Relaxed point defects in Sc2ZnGeS6 (P21/c)

Each is one defect in a periodic cell, named by the atoms that it adds and removes. Nearby atoms may have rearranged, and its site needn't be the most stable one. Unless it was free, the lattice is the bulk crystal's, which may come from another functional.

One interstitial Zn atom (Ge8S48Sc16Zn9, charge +2), relaxed in r2SCAN:
81
Lattice="-7.4158 0 -10.0119 7.4873 0 -10.0127 7.4516 -12.3297 -0.0004" pbc="T T T"
S 1.036 -1.216 -19.24
S 4.683 -8.269 -18.963
Zn 6.611 -8.7 -17.608
Zn 0.951 -2.534 -17.402
S 6.608 -10.976 -17.215
Sc 2.695 -4.786 -16.065
S -0.953 -2.183 -16.031
S 2.911 -2.169 -16.047
S 2.88 -7.382 -15.831
S 6.548 -7.356 -15.764
S 0.976 -4.941 -14.265
S 4.65 -4.937 -14.156
S 4.648 -10.199 -13.966
S 8.503 -10.167 -13.985
Sc 0.905 -7.56 -13.949
Sc 4.789 -7.609 -13.898
Sc 8.364 -7.554 -13.936
S -2.754 -1.499 -12.788
S 4.711 -1.48 -12.787
S 0.991 -1.292 -12.796
Ge 2.842 -9.844 -12.698
Ge 10.295 -9.847 -12.694
Zn 6.588 -9.788 -12.637
Zn 1.17 -3.551 -12.512
Ge -2.88 -3.659 -12.355
Ge 4.73 -3.646 -12.293
S 2.84 -7.663 -12.219
S 10.299 -7.665 -12.22
S -0.871 -7.509 -12.224
S 6.585 -7.503 -12.226
S -0.901 -3.996 -11.224
Sc -4.719 -1.368 -11.076
Sc 2.778 -1.369 -11.075
Sc -0.788 -1.236 -11.085
S 2.917 -4.005 -11.039
S 6.502 -3.99 -11.005
Sc 6.639 -1.326 -11.042
S 2.864 -11.089 -10.819
S 6.54 -11.063 -10.757
S 10.316 -11.085 -10.813
S -2.75 -1.217 -9.178
S 0.98 -1.234 -9.244
S 4.665 -1.204 -9.158
Zn -0.906 -4.743 -9.137
S 1.023 -8.308 -8.974
S 4.63 -8.273 -8.965
S 8.487 -8.309 -8.979
Sc 0.892 -10.95 -8.931
Sc 4.776 -10.863 -8.897
Sc 8.355 -10.933 -8.925
Sc 12.238 -10.883 -8.893
S 0.88 -4.801 -7.79
S 8.396 -4.825 -7.793
S 4.639 -4.663 -7.794
S -2.762 -4.635 -7.794
Ge 2.827 -8.631 -7.7
Ge 10.278 -8.629 -7.697
Zn 6.57 -8.672 -7.621
Ge 4.675 -2.478 -7.311
Ge -2.761 -2.389 -7.278
Zn 0.932 -2.432 -7.323
S 6.569 -10.963 -7.218
S 2.833 -10.805 -7.208
S 10.286 -10.804 -7.207
Sc 6.597 -4.818 -6.094
Sc 2.784 -4.757 -6.035
S -0.978 -2.152 -5.971
S 2.87 -2.163 -6.012
Sc -0.871 -4.803 -5.858
S 2.831 -7.372 -5.826
S 6.505 -7.386 -5.75
S 4.642 -4.952 -4.168
S 1.006 -4.919 -4.212
S 4.611 -10.207 -3.95
S 8.464 -10.172 -3.969
Sc 4.753 -7.626 -3.901
S 0.93 -1.332 -2.762
Zn 6.553 -9.805 -2.609
Zn 0.899 -3.605 -2.346
S 2.841 -4.03 -0.993
S 6.5 -11.086 -0.736

One interstitial Zn atom (Ge8S48Sc16Zn9, charge +1, atomic moments summing to 0.7 μB), relaxed in r2SCAN:
81
Lattice="-7.4158 0 -10.0119 7.4873 0 -10.0127 7.4516 -12.3297 -0.0004" pbc="T T T"
S 1.015 -1.198 -19.224
S 4.666 -8.26 -18.971
Zn 6.597 -8.689 -17.621
Zn 0.945 -2.548 -17.407
S 6.587 -10.96 -17.222
Sc 2.687 -4.777 -16.051
S -0.951 -2.2 -16.028
S 2.902 -2.165 -16.032
S 2.884 -7.375 -15.831
S 6.545 -7.354 -15.768
S 0.961 -4.934 -14.258
S 4.657 -4.934 -14.15
S 4.641 -10.189 -13.961
S 8.495 -10.17 -13.984
Sc 4.789 -7.6 -13.901
Sc 8.364 -7.552 -13.941
Sc 0.903 -7.549 -13.948
S 4.709 -1.477 -12.783
S 0.993 -1.3 -12.781
Ge 2.837 -9.838 -12.687
Ge 10.302 -9.844 -12.712
S -2.758 -1.454 -12.712
Zn 6.583 -9.791 -12.633
Zn 1.16 -3.565 -12.475
S 10.313 -7.663 -12.252
S -0.895 -7.496 -12.255
Ge -2.883 -3.686 -12.337
Ge 4.734 -3.644 -12.288
S 2.84 -7.652 -12.222
S 6.585 -7.503 -12.229
S -0.833 -3.938 -11.138
Sc -4.709 -1.386 -11.064
Sc 2.775 -1.371 -11.07
Sc -0.8 -1.269 -11.065
S 2.93 -4.006 -11.031
S 6.507 -3.987 -11.01
Sc 6.646 -1.329 -11.047
S 2.845 -11.074 -10.808
S 6.537 -11.058 -10.751
S 10.311 -11.08 -10.826
S 1.001 -1.212 -9.217
S 4.669 -1.191 -9.159
Zn -0.872 -4.712 -9.089
S -2.752 -1.215 -9.146
S 1.005 -8.313 -8.994
S 4.619 -8.285 -8.976
S 8.486 -8.307 -9
Sc 0.87 -10.959 -8.947
Sc 4.769 -10.877 -8.909
Sc 8.35 -10.941 -8.939
Sc 12.222 -10.879 -8.904
S 4.655 -4.647 -7.864
S 0.904 -4.8 -7.754
S 8.406 -4.835 -7.785
S -2.741 -4.627 -7.766
Ge 2.806 -8.656 -7.724
Zn 6.571 -8.695 -7.652
Ge 10.265 -8.618 -7.701
Ge 4.685 -2.48 -7.319
Zn 0.963 -2.43 -7.304
S 6.564 -10.974 -7.229
S 2.812 -10.827 -7.231
S 10.28 -10.79 -7.209
Ge -2.758 -2.386 -7.249
Sc 6.553 -4.851 -6.101
Sc 2.85 -4.802 -6.041
S 2.894 -2.177 -6.007
S -0.964 -2.148 -5.955
S 2.801 -7.42 -5.855
S 6.553 -7.431 -5.781
Sc -0.835 -4.792 -5.838
S 4.638 -5.029 -4.307
S 1.037 -4.931 -4.197
S 4.61 -10.216 -3.968
S 8.465 -10.165 -3.963
Sc 4.751 -7.6 -3.98
S 0.924 -1.326 -2.761
Zn 6.538 -9.789 -2.618
Zn 0.92 -3.601 -2.333
S 2.781 -3.964 -0.918
S 6.481 -11.081 -0.749

One interstitial Sc atom (Ge8S48Sc17Zn8, charge +3), relaxed in r2SCAN:
81
Lattice="-7.4158 0 -10.0119 7.4873 0 -10.0127 7.4516 -12.3297 -0.0004" pbc="T T T"
S 1.034 -1.259 -19.292
S 4.767 -8.219 -18.945
Zn 6.604 -8.853 -17.494
Zn 0.954 -2.578 -17.445
S 6.602 -11.094 -17.243
S 2.966 -2.231 -16.16
Sc 2.727 -4.798 -16.124
S -0.956 -2.203 -16.071
S 2.887 -7.376 -15.808
S 6.546 -7.42 -15.748
S 1.002 -4.911 -14.271
S 4.656 -4.961 -14.199
S 4.624 -10.193 -13.961
S 8.525 -10.159 -13.987
Sc 4.798 -7.602 -13.871
Sc 0.949 -7.464 -13.891
Sc 8.356 -7.539 -13.919
S -2.706 -1.553 -12.794
S 4.699 -1.504 -12.837
S 0.946 -1.368 -12.789
Ge 2.833 -9.826 -12.682
Zn 6.593 -9.808 -12.651
Ge 10.302 -9.824 -12.687
Zn 1.067 -3.628 -12.413
Ge -2.827 -3.707 -12.331
Ge 4.723 -3.672 -12.337
S 2.858 -7.644 -12.175
S 10.283 -7.64 -12.187
S 6.59 -7.52 -12.208
S -0.872 -7.381 -12.032
S -0.947 -4.051 -11.05
S 6.511 -4.013 -11.064
Sc -4.701 -1.413 -11.136
Sc 2.768 -1.405 -11.122
Sc 6.643 -1.383 -11.118
S 2.93 -4.032 -11.047
Sc -0.794 -1.251 -11.048
S 2.859 -11.1 -10.826
S 6.535 -11.062 -10.758
S 10.313 -11.084 -10.825
Sc -0.872 -6.161 -9.484
S 1.011 -1.198 -9.257
S -2.764 -1.225 -9.221
S 4.674 -1.25 -9.208
Sc 0.884 -11.057 -8.981
S 0.927 -8.276 -8.961
S 8.482 -8.262 -8.981
S 4.634 -8.234 -8.965
Sc 12.236 -10.983 -8.937
Sc 4.774 -10.854 -8.906
Sc 8.349 -10.915 -8.939
S 0.811 -4.942 -7.913
S -2.712 -4.805 -7.882
S 8.378 -4.875 -7.802
S 4.664 -4.715 -7.823
Ge 2.839 -8.574 -7.705
Ge 10.254 -8.566 -7.692
Zn 6.573 -8.656 -7.569
Zn 0.897 -2.554 -7.464
Ge -2.729 -2.537 -7.422
Ge 4.678 -2.527 -7.351
S 6.564 -10.947 -7.228
S 2.782 -10.743 -7.25
S 10.324 -10.735 -7.24
Sc 2.749 -4.798 -6.133
Sc 6.602 -4.83 -6.082
S -0.975 -2.242 -6.091
S 2.826 -2.23 -6.118
Sc -0.886 -4.846 -5.939
S 2.828 -7.375 -5.814
S 6.517 -7.409 -5.658
S 0.991 -4.933 -4.284
S 4.632 -4.947 -4.186
S 4.659 -10.108 -3.907
S 8.421 -10.07 -3.926
Sc 4.725 -7.539 -3.844
S 0.944 -1.342 -2.819
Zn 6.558 -9.724 -2.521
Zn 0.912 -3.621 -2.416
S 2.827 -4.055 -1.03
S 6.495 -11.117 -0.755

One interstitial Sc atom (Ge8S48Sc17Zn8, charge +2, atomic moments summing to 0.7 μB), relaxed in r2SCAN:
81
Lattice="-7.4158 0 -10.0119 7.4873 0 -10.0127 7.4516 -12.3297 -0.0004" pbc="T T T"
S 1.035 -1.274 -19.288
S 4.957 -8.199 -19.057
Zn 6.634 -8.84 -17.477
Zn 0.967 -2.606 -17.445
S 6.601 -11.087 -17.234
Sc 2.723 -4.818 -16.073
S -0.961 -2.212 -16.092
S 2.956 -2.229 -16.146
S 2.863 -7.354 -15.707
S 6.528 -7.427 -15.719
S 0.96 -4.874 -14.254
S 4.668 -4.934 -14.18
S 8.51 -10.138 -13.969
S 4.623 -10.17 -13.935
Sc 8.342 -7.52 -13.901
Sc 0.993 -7.441 -13.914
Sc 4.76 -7.573 -13.844
S -2.714 -1.55 -12.802
S 4.702 -1.48 -12.834
S 0.941 -1.333 -12.789
Ge 2.83 -9.824 -12.657
Ge 10.301 -9.812 -12.685
Zn 6.582 -9.772 -12.612
Zn 1.033 -3.593 -12.397
Ge -2.816 -3.709 -12.342
Ge 4.722 -3.646 -12.332
S 10.293 -7.629 -12.187
S 6.583 -7.487 -12.188
S 2.846 -7.651 -12.119
S -0.857 -7.382 -12.073
S -0.961 -4.052 -11.052
S 6.515 -3.993 -11.065
Sc -4.698 -1.42 -11.136
Sc 2.762 -1.386 -11.12
Sc 6.644 -1.367 -11.114
S 2.924 -4.007 -11.05
Sc -0.802 -1.261 -11.045
S 2.857 -11.115 -10.811
S 6.522 -11.076 -10.753
S 10.319 -11.071 -10.828
Sc -0.86 -6.316 -9.57
S 1.006 -1.211 -9.267
S -2.774 -1.246 -9.214
S 4.675 -1.229 -9.212
Sc 0.889 -11.068 -8.96
S 4.638 -8.27 -8.951
S 8.36 -8.313 -9.049
Sc 4.779 -10.895 -8.886
Sc 8.356 -10.897 -8.92
Sc 12.246 -10.935 -8.944
S 0.965 -8.319 -8.946
S 0.824 -4.972 -7.897
S -2.739 -4.814 -7.856
Ge 10.238 -8.453 -7.779
S 8.389 -4.899 -7.79
S 4.663 -4.719 -7.844
Ge 2.855 -8.602 -7.687
Zn 6.561 -8.692 -7.56
Zn 0.899 -2.599 -7.495
Ge -2.743 -2.566 -7.408
Ge 4.671 -2.531 -7.371
S 10.334 -10.666 -7.293
S 6.559 -10.983 -7.203
S 2.789 -10.772 -7.225
Sc 2.737 -4.808 -6.157
Sc 6.595 -4.84 -6.095
S -0.968 -2.253 -6.103
S 2.822 -2.237 -6.135
Sc -0.887 -4.857 -5.971
S 2.829 -7.384 -5.807
S 6.526 -7.416 -5.665
S 0.988 -4.927 -4.294
S 4.625 -4.947 -4.201
S 4.657 -10.107 -3.907
S 8.435 -10.069 -3.922
Sc 4.736 -7.537 -3.86
S 0.946 -1.335 -2.819
Zn 6.57 -9.722 -2.531
Zn 0.918 -3.615 -2.429
S 2.829 -4.056 -1.043
S 6.519 -11.113 -0.759

One interstitial Ge atom (Ge9S48Sc16Zn8, charge +4), loosely relaxed in r2SCAN:
81
Lattice="-7.4158 0 -10.0119 7.4873 0 -10.0127 7.4516 -12.3297 -0.0004" pbc="T T T"
S 1.131 -1.234 -19.269
S 4.7 -8.268 -19.009
Zn 6.617 -8.717 -17.669
Zn 0.885 -2.57 -17.435
S 6.61 -10.998 -17.262
Sc 2.673 -4.83 -16.029
S -0.944 -2.145 -16.023
S 2.746 -2.16 -15.939
S 6.561 -7.483 -15.757
S 2.872 -7.412 -15.828
S 0.976 -4.992 -14.193
S 4.709 -4.948 -14.171
S 4.646 -10.236 -14.034
S 8.496 -10.225 -14.042
Sc 0.889 -7.589 -13.961
Sc 4.791 -7.633 -13.887
Sc 8.369 -7.591 -13.905
Ge 2.833 -9.875 -12.792
Ge 10.302 -9.906 -12.788
S 4.764 -1.574 -12.813
S -2.756 -1.534 -12.841
S 1.019 -1.408 -12.804
Zn 6.58 -9.878 -12.7
S 2.828 -7.71 -12.254
Ge 4.752 -3.762 -12.259
Ge -2.764 -3.713 -12.279
Zn 0.979 -3.711 -12.336
S 10.311 -7.745 -12.233
S -0.874 -7.574 -12.247
S 6.579 -7.603 -12.199
Sc -4.781 -1.397 -11.265
Sc -0.816 -1.419 -11.255
Sc 2.889 -1.464 -11.218
S -0.961 -3.976 -10.978
S 2.916 -4.033 -10.994
Sc 6.648 -1.391 -10.997
S 10.329 -11.159 -10.89
S 2.845 -11.116 -10.894
S 6.514 -4.047 -10.944
S 6.518 -11.178 -10.79
Sc 8.461 -10.657 -9.181
S 4.612 -1.229 -9.168
Sc 4.659 -10.599 -9.129
S 4.558 -8.103 -9.078
S 8.563 -8.145 -9.108
S 0.865 -1.138 -9.071
Sc 0.882 -10.958 -8.975
S 1.014 -8.299 -9.021
S -2.699 -1.154 -8.962
Sc 12.25 -10.896 -8.937
Zn 6.581 -7.935 -7.956
Ge -0.864 -0.574 -7.769
Ge 2.776 -8.561 -7.708
Ge 10.328 -8.568 -7.721
S 0.939 -4.893 -7.743
S 8.339 -4.862 -7.74
S -2.799 -4.672 -7.713
S 4.66 -4.676 -7.739
Zn 1.281 -2.724 -7.442
S 2.905 -10.757 -7.315
S 6.585 -10.818 -7.309
S 10.207 -10.763 -7.327
Ge 4.702 -2.497 -7.292
Ge -3.008 -2.587 -7.145
Sc -0.821 -5.029 -6.006
Sc 2.763 -4.799 -5.989
Sc 6.577 -4.79 -5.978
S 2.919 -2.14 -5.975
S -1.071 -1.93 -6.025
S 2.836 -7.403 -5.806
S 6.497 -7.419 -5.792
S 0.944 -4.975 -4.201
S 4.64 -4.991 -4.107
S 4.625 -10.26 -4.013
S 8.452 -10.221 -4.034
Sc 4.758 -7.654 -3.907
S 0.844 -1.413 -2.831
Zn 6.555 -9.859 -2.65
Zn 0.908 -3.703 -2.317
S 2.865 -3.969 -0.964
S 6.499 -11.139 -0.77

One interstitial Ge atom (Ge9S48Sc16Zn8, charge +2), relaxed in r2SCAN:
81
Lattice="-7.4158 0 -10.0119 7.4873 0 -10.0127 7.4516 -12.3297 -0.0004" pbc="T T T"
S 1.024 -1.263 -19.255
S 4.655 -8.35 -18.925
Zn 6.579 -8.804 -17.54
Zn 0.945 -2.58 -17.412
S 6.585 -11.066 -17.197
Sc 2.712 -4.814 -16.085
S 2.918 -2.208 -16.082
S -0.964 -2.216 -16.042
S 2.861 -7.418 -15.815
S 6.532 -7.378 -15.762
S 0.983 -4.951 -14.257
S 4.645 -4.959 -14.161
S 4.627 -10.216 -13.958
S 8.495 -10.182 -13.982
Sc 0.898 -7.556 -13.937
Sc 4.777 -7.623 -13.892
Sc 8.345 -7.563 -13.933
S -2.743 -1.531 -12.788
S 4.695 -1.503 -12.795
S 0.954 -1.324 -12.791
Ge 2.823 -9.859 -12.686
Ge 10.282 -9.859 -12.685
Zn 6.58 -9.806 -12.64
Zn 1.088 -3.585 -12.462
Ge -2.838 -3.69 -12.336
Ge 4.705 -3.671 -12.298
S 2.828 -7.678 -12.207
S 10.279 -7.677 -12.211
S -0.888 -7.501 -12.194
S 6.572 -7.521 -12.222
S -0.923 -3.944 -11.084
Sc -4.72 -1.399 -11.094
Sc 2.757 -1.392 -11.092
Sc 6.628 -1.36 -11.061
Sc -0.806 -1.237 -11.059
S 2.897 -4.021 -11.034
S 6.491 -4.009 -11.022
S 2.84 -11.113 -10.811
S 10.294 -11.104 -10.808
S 6.516 -11.061 -10.747
Ge -0.887 -5.743 -9.318
S 4.654 -1.26 -9.174
S -2.775 -1.23 -9.188
S 0.982 -1.226 -9.25
S 4.609 -8.303 -8.951
S 8.462 -8.339 -8.958
Sc 0.869 -11.024 -8.923
Sc 8.328 -10.96 -8.919
Sc 12.207 -10.967 -8.877
Sc 4.753 -10.899 -8.889
S 0.987 -8.366 -8.935
S 8.385 -4.869 -7.787
S 0.829 -4.796 -7.825
S -2.728 -4.682 -7.802
S 4.64 -4.711 -7.792
Ge 2.817 -8.67 -7.681
Ge 10.238 -8.682 -7.667
Zn 6.545 -8.717 -7.598
Zn 0.902 -2.447 -7.355
Ge 4.665 -2.526 -7.319
Ge -2.753 -2.444 -7.319
S 6.542 -11.002 -7.209
S 10.254 -10.857 -7.188
S 2.807 -10.842 -7.198
Sc 2.758 -4.801 -6.066
Sc 6.597 -4.847 -6.077
S -0.991 -2.168 -5.987
S 2.847 -2.21 -6.04
Sc -0.885 -4.794 -5.878
S 2.816 -7.406 -5.815
S 6.493 -7.418 -5.73
S 4.635 -4.965 -4.169
S 0.995 -4.939 -4.227
S 4.608 -10.207 -3.932
S 8.433 -10.173 -3.945
Sc 4.732 -7.624 -3.89
S 0.923 -1.352 -2.775
Zn 6.532 -9.809 -2.569
Zn 0.902 -3.624 -2.359
S 2.843 -4.046 -1.005
S 6.474 -11.118 -0.719

One interstitial Ge atom (Ge9S48Sc16Zn8, charge +3, atomic moments summing to 0.7 μB), loosely relaxed in r2SCAN:
81
Lattice="-7.4158 0 -10.0119 7.4873 0 -10.0127 7.4516 -12.3297 -0.0004" pbc="T T T"
S 1.103 -1.229 -19.252
S 4.696 -8.264 -19.021
Zn 6.61 -8.698 -17.673
Zn 0.908 -2.554 -17.405
S 6.603 -10.982 -17.268
Sc 2.678 -4.821 -16.033
S -0.944 -2.136 -16.006
S 2.78 -2.175 -15.947
S 6.548 -7.456 -15.773
S 2.861 -7.415 -15.841
S 0.973 -4.988 -14.19
S 4.681 -4.972 -14.159
S 8.497 -10.217 -14.066
S 4.636 -10.237 -14.048
Sc 0.887 -7.583 -13.971
Sc 4.786 -7.627 -13.911
Sc 8.358 -7.577 -13.943
Ge 2.832 -9.88 -12.792
Ge 10.298 -9.893 -12.804
S 4.732 -1.56 -12.786
S -2.754 -1.531 -12.788
S 0.995 -1.41 -12.779
Zn 6.578 -9.87 -12.729
S 2.825 -7.716 -12.262
S 10.305 -7.731 -12.259
S -0.876 -7.57 -12.254
Ge -2.766 -3.712 -12.264
Zn 0.968 -3.707 -12.329
Ge 4.726 -3.749 -12.272
S 6.578 -7.597 -12.228
Sc 2.841 -1.463 -11.159
Sc -4.771 -1.412 -11.204
Sc -0.809 -1.416 -11.168
S -0.967 -3.999 -10.969
S 2.907 -4.045 -10.992
S 6.501 -4.043 -10.968
Sc 6.635 -1.395 -11.002
S 2.845 -11.12 -10.892
S 10.336 -11.137 -10.908
S 6.517 -11.155 -10.825
Sc 8.444 -10.657 -9.209
S 4.637 -1.22 -9.158
Sc 4.683 -10.636 -9.116
S 4.554 -8.114 -9.089
S 8.561 -8.126 -9.117
S 0.948 -1.137 -9.15
Sc 0.88 -10.956 -8.979
S 1.008 -8.303 -9.031
Sc 12.245 -10.888 -8.947
S -2.613 -1.137 -8.911
Zn 6.571 -8.102 -7.919
S 0.947 -4.916 -7.761
Ge 2.781 -8.564 -7.729
Ge 10.316 -8.567 -7.74
S 8.339 -4.84 -7.738
S -2.829 -4.72 -7.738
S 4.666 -4.662 -7.74
Ge -0.748 -0.554 -7.572
Zn 1.27 -2.734 -7.516
S 2.894 -10.757 -7.317
S 10.202 -10.762 -7.348
S 6.59 -10.652 -7.349
Ge 4.705 -2.485 -7.283
Ge -2.954 -2.624 -7.146
Sc -0.838 -4.955 -6.026
Sc 2.756 -4.794 -6.004
Sc 6.582 -4.781 -5.984
S 2.892 -2.142 -6.006
S -1.086 -2.232 -5.882
S 2.838 -7.4 -5.826
S 6.497 -7.391 -5.797
S 0.949 -4.972 -4.209
S 4.637 -4.973 -4.111
S 4.625 -10.241 -4.029
S 8.448 -10.218 -4.035
Sc 4.759 -7.634 -3.921
S 0.867 -1.403 -2.801
Zn 6.547 -9.854 -2.659
Zn 0.908 -3.696 -2.328
S 2.855 -3.992 -0.962
S 6.497 -11.134 -0.779

One interstitial Ge atom (Ge9S48Sc16Zn8, charge +1, atomic moments summing to 0.7 μB), relaxed in r2SCAN:
81
Lattice="-7.4158 0 -10.0119 7.4873 0 -10.0127 7.4516 -12.3297 -0.0004" pbc="T T T"
S 1.011 -1.252 -19.244
S 4.642 -8.345 -18.932
Zn 6.572 -8.785 -17.561
Zn 0.934 -2.592 -17.413
S 6.575 -11.049 -17.202
Sc 2.693 -4.803 -16.075
S 2.908 -2.203 -16.071
S -0.971 -2.226 -16.045
S 2.861 -7.411 -15.815
S 6.526 -7.377 -15.766
S 4.645 -4.952 -14.16
S 0.954 -4.939 -14.248
S 8.485 -10.179 -13.978
S 4.619 -10.207 -13.947
Sc 4.772 -7.615 -13.895
Sc 8.342 -7.556 -13.939
Sc 0.893 -7.543 -13.935
S 4.695 -1.494 -12.798
S 0.956 -1.343 -12.778
Ge 2.817 -9.855 -12.668
Ge 10.286 -9.85 -12.697
S -2.732 -1.558 -12.708
Zn 6.572 -9.801 -12.634
Zn 1.079 -3.609 -12.418
Ge -2.82 -3.78 -12.266
Ge 4.713 -3.661 -12.302
S 2.827 -7.668 -12.204
S 10.288 -7.667 -12.24
S -0.916 -7.48 -12.23
S 6.568 -7.514 -12.224
Sc -4.707 -1.439 -11.092
Sc 2.757 -1.391 -11.091
Sc 6.639 -1.355 -11.069
S 2.918 -4.017 -11.031
S 6.493 -4.002 -11.029
Sc -0.808 -1.258 -11.033
S -0.792 -3.888 -10.902
S 2.833 -11.113 -10.803
S 10.293 -11.096 -10.819
S 6.518 -11.055 -10.743
Ge -0.838 -5.691 -9.315
S -2.779 -1.227 -9.162
S 1.011 -1.197 -9.226
S 4.66 -1.243 -9.182
S 0.983 -8.379 -8.958
S 4.601 -8.317 -8.956
S 8.467 -8.336 -8.97
Sc 0.859 -11.033 -8.935
Sc 8.327 -10.961 -8.927
Sc 12.2 -10.957 -8.884
Sc 4.752 -10.912 -8.896
S 4.648 -4.69 -7.865
S 8.383 -4.876 -7.782
S 0.845 -4.795 -7.801
S -2.726 -4.673 -7.78
Ge 2.8 -8.699 -7.698
Ge 10.236 -8.678 -7.668
Zn 6.55 -8.728 -7.624
Zn 0.917 -2.458 -7.355
Ge 4.666 -2.522 -7.334
Ge -2.754 -2.447 -7.299
S 6.543 -11.007 -7.214
S 2.799 -10.869 -7.211
S 10.25 -10.85 -7.187
Sc 6.544 -4.871 -6.085
Sc 2.81 -4.83 -6.076
S -0.981 -2.165 -5.981
S 2.859 -2.214 -6.048
Sc -0.864 -4.788 -5.87
S 6.532 -7.452 -5.759
S 2.785 -7.446 -5.845
S 4.602 -5.032 -4.313
S 1.01 -4.945 -4.225
Sc 4.725 -7.595 -3.969
S 4.601 -10.213 -3.946
S 8.435 -10.162 -3.936
S 0.921 -1.347 -2.78
Zn 6.513 -9.789 -2.583
Zn 0.911 -3.623 -2.356
S 2.762 -4.005 -0.925
S 6.466 -11.107 -0.732

S in place of one Zn atom (Ge8S49Sc16Zn7, charge +2), loosely relaxed in r2SCAN:
80
Lattice="-7.4158 0 -10.0119 7.4873 0 -10.0127 7.4516 -12.3297 -0.0004" pbc="T T T"
S 1.028 -1.223 -19.273
S 4.662 -8.286 -19.013
Zn 6.6 -8.672 -17.667
Zn 0.976 -2.59 -17.47
S 6.602 -10.955 -17.257
Sc 2.737 -4.794 -16.116
S -0.875 -2.204 -16.066
S 2.831 -2.174 -16.07
S 2.877 -7.41 -15.846
S 6.566 -7.314 -15.831
S 1.01 -4.959 -14.254
S 4.65 -4.982 -14.153
S 4.652 -10.249 -13.991
S 8.497 -10.207 -14.029
Sc 4.799 -7.661 -13.953
Sc 0.901 -7.564 -13.958
Sc 8.358 -7.572 -13.983
S 4.717 -1.55 -12.834
S -2.768 -1.549 -12.825
Ge 2.842 -9.872 -12.726
Zn 6.599 -9.862 -12.652
Ge 10.278 -9.893 -12.729
S 0.957 -1.359 -12.729
Zn 0.961 -3.659 -12.394
S 2.86 -7.691 -12.258
S 6.586 -7.566 -12.269
S -0.888 -7.536 -12.251
Ge -2.771 -3.722 -12.285
Ge 4.725 -3.723 -12.287
S 10.28 -7.713 -12.25
Sc 2.838 -1.456 -11.167
Sc -4.721 -1.417 -11.108
Sc -0.907 -1.408 -11.121
Sc 6.656 -1.357 -11.08
S -0.959 -4.02 -11.021
S 2.901 -4.041 -11.036
S 6.511 -4.019 -11.008
S 6.558 -11.169 -10.772
S 10.291 -11.154 -10.839
S 2.863 -11.119 -10.849
S -2.784 -1.237 -9.18
S 0.997 -1.238 -9.182
S 4.667 -1.231 -9.195
Sc 0.888 -10.943 -8.971
Sc 8.346 -10.822 -8.963
S 1.03 -8.287 -9.014
S 4.641 -8.295 -9.008
S 8.483 -8.272 -8.999
Sc 4.775 -10.896 -8.932
Sc 12.232 -10.884 -8.931
S 8.394 -4.876 -7.815
S -2.748 -4.694 -7.77
S 4.657 -4.704 -7.783
S 0.937 -4.19 -7.764
Ge 2.83 -8.629 -7.746
Ge 10.286 -8.626 -7.72
Zn 6.556 -8.673 -7.641
Ge 4.804 -2.523 -7.372
S 6.581 -10.97 -7.252
Ge -2.889 -2.515 -7.338
S 0.965 -2.197 -7.318
S 2.827 -10.799 -7.241
S 10.271 -10.812 -7.249
Sc 6.646 -4.857 -6.071
S 3.106 -2.09 -5.959
S 2.805 -7.328 -5.89
Sc -0.962 -4.747 -5.9
Sc 2.857 -4.702 -5.95
S -1.208 -2.124 -5.917
S 6.5 -7.415 -5.763
S 4.68 -4.968 -4.152
S 0.982 -4.933 -4.249
S 4.603 -10.238 -3.976
S 8.463 -10.191 -3.996
Sc 4.743 -7.647 -3.922
S 0.928 -1.374 -2.804
Zn 6.553 -9.824 -2.637
Zn 0.927 -3.656 -2.359
S 2.849 -4.049 -1.009
S 6.489 -11.117 -0.772

S in place of one Zn atom (Ge8S49Sc16Zn7, charge +1, atomic moments summing to 0.7 μB), loosely relaxed in r2SCAN:
80
Lattice="-7.4158 0 -10.0119 7.4873 0 -10.0127 7.4516 -12.3297 -0.0004" pbc="T T T"
S 1.038 -1.222 -19.237
S 4.663 -8.302 -19.02
Zn 6.597 -8.671 -17.663
Zn 0.976 -2.6 -17.443
S 6.601 -10.957 -17.254
Sc 2.739 -4.785 -16.115
S -0.831 -2.196 -16.028
S 2.804 -2.173 -16.039
S 2.873 -7.421 -15.863
S 6.562 -7.311 -15.838
S 1.008 -4.98 -14.25
S 8.5 -10.2 -14.05
S 4.646 -5.008 -14.146
S 4.642 -10.258 -14.009
Sc 4.803 -7.661 -13.971
Sc 0.903 -7.577 -13.97
Sc 8.362 -7.556 -14.016
Ge 10.281 -9.884 -12.751
S 4.757 -1.555 -12.809
S -2.791 -1.543 -12.803
S 0.97 -1.36 -12.785
Ge 2.842 -9.893 -12.729
Zn 6.593 -9.856 -12.686
Zn 0.965 -3.654 -12.408
S 2.861 -7.714 -12.266
S 10.284 -7.709 -12.271
S 6.589 -7.568 -12.289
S -0.886 -7.546 -12.264
Ge -2.765 -3.723 -12.296
Ge 4.728 -3.736 -12.292
Sc -0.89 -1.387 -11.157
Sc 2.848 -1.448 -11.198
Sc -4.706 -1.445 -11.057
S -0.95 -4.004 -11.035
S 2.9 -4.033 -11.044
S 6.507 -4.046 -11.002
Sc 6.658 -1.385 -11.025
S 10.307 -11.143 -10.871
S 2.862 -11.132 -10.845
S 6.535 -11.142 -10.802
S 1.011 -1.24 -9.364
S 4.658 -1.231 -9.155
S -2.751 -1.244 -9.133
Sc 0.893 -10.943 -8.963
Sc 8.348 -10.848 -9.011
S 1.035 -8.299 -9.008
S 4.642 -8.31 -9.003
S 8.486 -8.288 -9.016
Sc 4.774 -10.919 -8.936
Sc 12.236 -10.911 -8.936
S 8.392 -4.884 -7.81
S 4.656 -4.636 -7.751
S 0.91 -4.206 -7.793
Zn 6.565 -8.693 -7.652
Ge 2.835 -8.624 -7.726
Ge 10.285 -8.646 -7.732
S -2.752 -4.651 -7.743
S 0.798 -2.171 -7.541
S 6.603 -10.995 -7.279
S 10.259 -10.832 -7.273
Ge 4.767 -2.456 -7.253
S 2.832 -10.801 -7.237
Ge -2.848 -2.476 -7.231
Sc 6.636 -4.838 -6.07
Sc 2.83 -4.571 -5.963
S 2.811 -7.3 -5.901
Sc -0.946 -4.688 -5.904
S 6.51 -7.421 -5.78
S 3.138 -2.082 -5.813
S -1.255 -2.166 -5.726
S 0.983 -4.942 -4.235
S 4.674 -4.982 -4.15
S 4.607 -10.237 -3.993
S 8.461 -10.211 -3.997
Sc 4.743 -7.638 -3.946
S 0.934 -1.383 -2.745
Zn 6.548 -9.833 -2.642
Zn 0.932 -3.667 -2.348
S 2.865 -4.069 -1.003
S 6.498 -11.126 -0.772
